Relaxed structures from a DFT study of these cases:
- the sublimation Ga2(NHtBu)2Cl4(s) → Ga2(NHtBu)2Cl4(g); molecular crystal, 2 formula units per primitive cell
- the sublimation 1/2 Ga2(NHtBu)2Cl4(s) → GaC4Cl2H10N(g); molecular crystal, 2 formula units per primitive cell
- gaseous Ga2(NHtBu)2Cl4 in the saturated vapor over solid Ga2(NHtBu)2Cl4; molecular crystal, 2 formula units per primitive cell
- gaseous GaC4Cl2H10N in the saturated vapor over solid Ga2(NHtBu)2Cl4; molecular crystal, 2 formula units per primitive cell
- gaseous GaC4Cl2H10N, the monomer of Ga2(NHtBu)2Cl4; 2 formula units per primitive cell

They can include metastable forms, forms that only their symmetry keeps from distorting, and reference structures, such as a clean host or a free molecule. Many lattices were held, and may come from another functional.

The crystal (GaC4Cl2H10N), relaxed in rev-vdW-DF2 with the lattice free:
{"group": "P2_1/c", "cell": {"a": 6.43, "b": 11.758, "c": 11.781, "beta": 116.15}, "sites": [["C", "4e", 0.0008, 0.576, 0.7045], ["C", "4e", 0.1168, 0.1251, 0.1884], ["C", "4e", 0.2038, 0.0074, 0.2451], ["C", "4e", 0.3872, 0.5365, 0.7066], ["Cl", "4e", 0.1548, 0.6496, 0.0753], ["Cl", "4e", 0.4837, 0.2318, 0.0527], ["Ga", "4e", 0.4136, 0.6123, 0.0071], ["H", "4e", 0.0215, 0.6547, 0.2876], ["H", "4e", 0.0444, 0.1222, 0.0846], ["H", "4e", 0.0617, 0.6621, 0.7407], ["H", "4e", 0.0904, 0.0817, 0.8993], ["H", "4e", 0.1256, 0.0484, 0.7614], ["H", "4e", 0.1778, 0.0549, 0.4059], ["H", "4e", 0.2583, 0.1881, 0.2221], ["H", "4e", 0.3082, 0.5509, 0.6036], ["H", "4e", 0.4604, 0.6182, 0.7527], ["H", "4e", 0.4717, 0.5255, 0.2702], ["N", "4e", 0.3074, 0.0192, 0.3876]]}

A free molecule (8 C, 4 Cl, 2 Ga, 20 H and 2 N atoms), relaxed in rev-vdW-DF2:
36
pbc="F F F"
H 0.221 1.585 3.601
H -0.356 2.767 2.39
H 1.122 3.098 3.326
H 2.402 2.156 -0.11
H 2.395 3.428 1.133
H 0.912 3.09 0.209
H 3.262 0.496 1.614
H 2.369 0.237 3.14
H 3.255 1.759 2.869
H -0.221 -1.585 -3.601
H 0.356 -2.767 -2.39
H -1.122 -3.098 -3.326
H -2.402 -2.156 0.11
H -2.395 -3.428 -1.133
H -0.912 -3.09 -0.209
H -3.262 -0.496 -1.614
H -2.369 -0.237 -3.14
H -3.255 -1.759 -2.868
H 0.338 -0.121 1.931
H -0.338 0.121 -1.931
Cl 2.742 -0.078 -1.632
Cl 1.621 -2.66 0.697
Cl -2.742 0.078 1.632
Cl -1.621 2.66 -0.697
C 0.543 2.305 2.83
C 1.794 2.628 0.674
C 2.642 0.988 2.38
C -0.543 -2.305 -2.83
C -1.794 -2.628 -0.674
C -2.642 -0.988 -2.38
C 1.394 1.622 1.754
C -1.394 -1.622 -1.754
N 0.568 0.512 1.148
N -0.568 -0.512 -1.148
Ga 1.213 -0.761 -0.26
Ga -1.213 0.761 0.26

A free molecule (8 C, 4 Cl, 2 Ga, 20 H and 2 N atoms), relaxed in rev-vdW-DF2:
36
pbc="F F F"
H -0.255 -2.194 3.279
H -0.374 -3.184 1.796
H -1.704 -3.187 2.98
H -3.021 -1.08 0.124
H -3.322 -2.528 1.113
H -1.984 -2.524 -0.059
H -2.894 0.323 2.241
H -1.751 -0.112 3.543
H -3.19 -1.119 3.242
H 1.715 0.084 -3.533
H 3.157 1.099 -3.275
H 2.885 -0.329 -2.248
H 0.365 3.178 -1.803
H 1.671 3.167 -3.013
H 0.218 2.167 -3.269
H 2.013 2.549 0.03
H 3.05 1.105 -0.153
H 3.327 2.539 -1.17
H 0.051 -0.214 1.973
H -0.055 0.205 -1.93
Cl -2.708 1.432 -0.879
Cl -0.284 2.823 1.473
Cl 2.73 -1.372 0.941
Cl 0.355 -2.831 -1.42
C -0.944 -2.554 2.498
C -2.534 -1.905 0.663
C -2.406 -0.519 2.756
C 2.384 0.505 -2.765
C 0.922 2.539 -2.507
C 2.55 1.921 -0.695
C -1.615 -1.385 1.768
C 1.611 1.382 -1.774
N -0.524 -0.525 1.174
N 0.534 0.529 -1.146
Ga -0.83 1.183 0.17
Ga 0.859 -1.168 -0.128

A free molecule (4 C, 2 Cl, 1 Ga, 10 H and 1 N atoms), relaxed in rev-vdW-DF2:
18
pbc="F F F"
H 0.98 -1.165 1.252
H -1.182 -1.98 0.853
H -0.329 -2.33 -0.681
H -1.937 -1.556 -0.702
H 0.451 1.252 -1.535
H -0.985 0.37 -2.102
H 0.607 -0.443 -2.075
H -0.772 1.766 0.656
H -1.432 0.431 1.643
H -2.205 0.869 0.094
Cl 2.347 2.784 0.024
Cl 3.831 0.32 2.25
N 0.966 -0.379 0.602
Ga 2.237 0.857 0.933
C -0.979 -1.607 -0.165
C -0.042 0.268 -1.543
C -1.239 0.769 0.613
C -0.318 -0.224 -0.116

A free molecule (4 C, 2 Cl, 1 Ga, 10 H and 1 N atoms), relaxed in rev-vdW-DF2:
18
pbc="F F F"
H 0.359 1.952 0.095
H 0.042 -1.93 1.36
H 1.258 -0.664 1.698
H 1.297 -1.56 0.153
H -0.531 -1.139 -1.6
H -1.823 0.047 -1.258
H -1.775 -1.511 -0.382
H -1.84 1.329 0.926
H -0.565 1.035 2.149
H -1.804 -0.205 1.831
Cl 2.735 2.779 -2.183
Cl 2.334 -0.817 -2.63
N 0.529 1.031 -0.303
Ga 1.765 0.967 -1.607
C 0.634 -1.117 0.913
C -1.157 -0.704 -0.805
C -1.175 0.566 1.361
C -0.283 -0.058 0.281
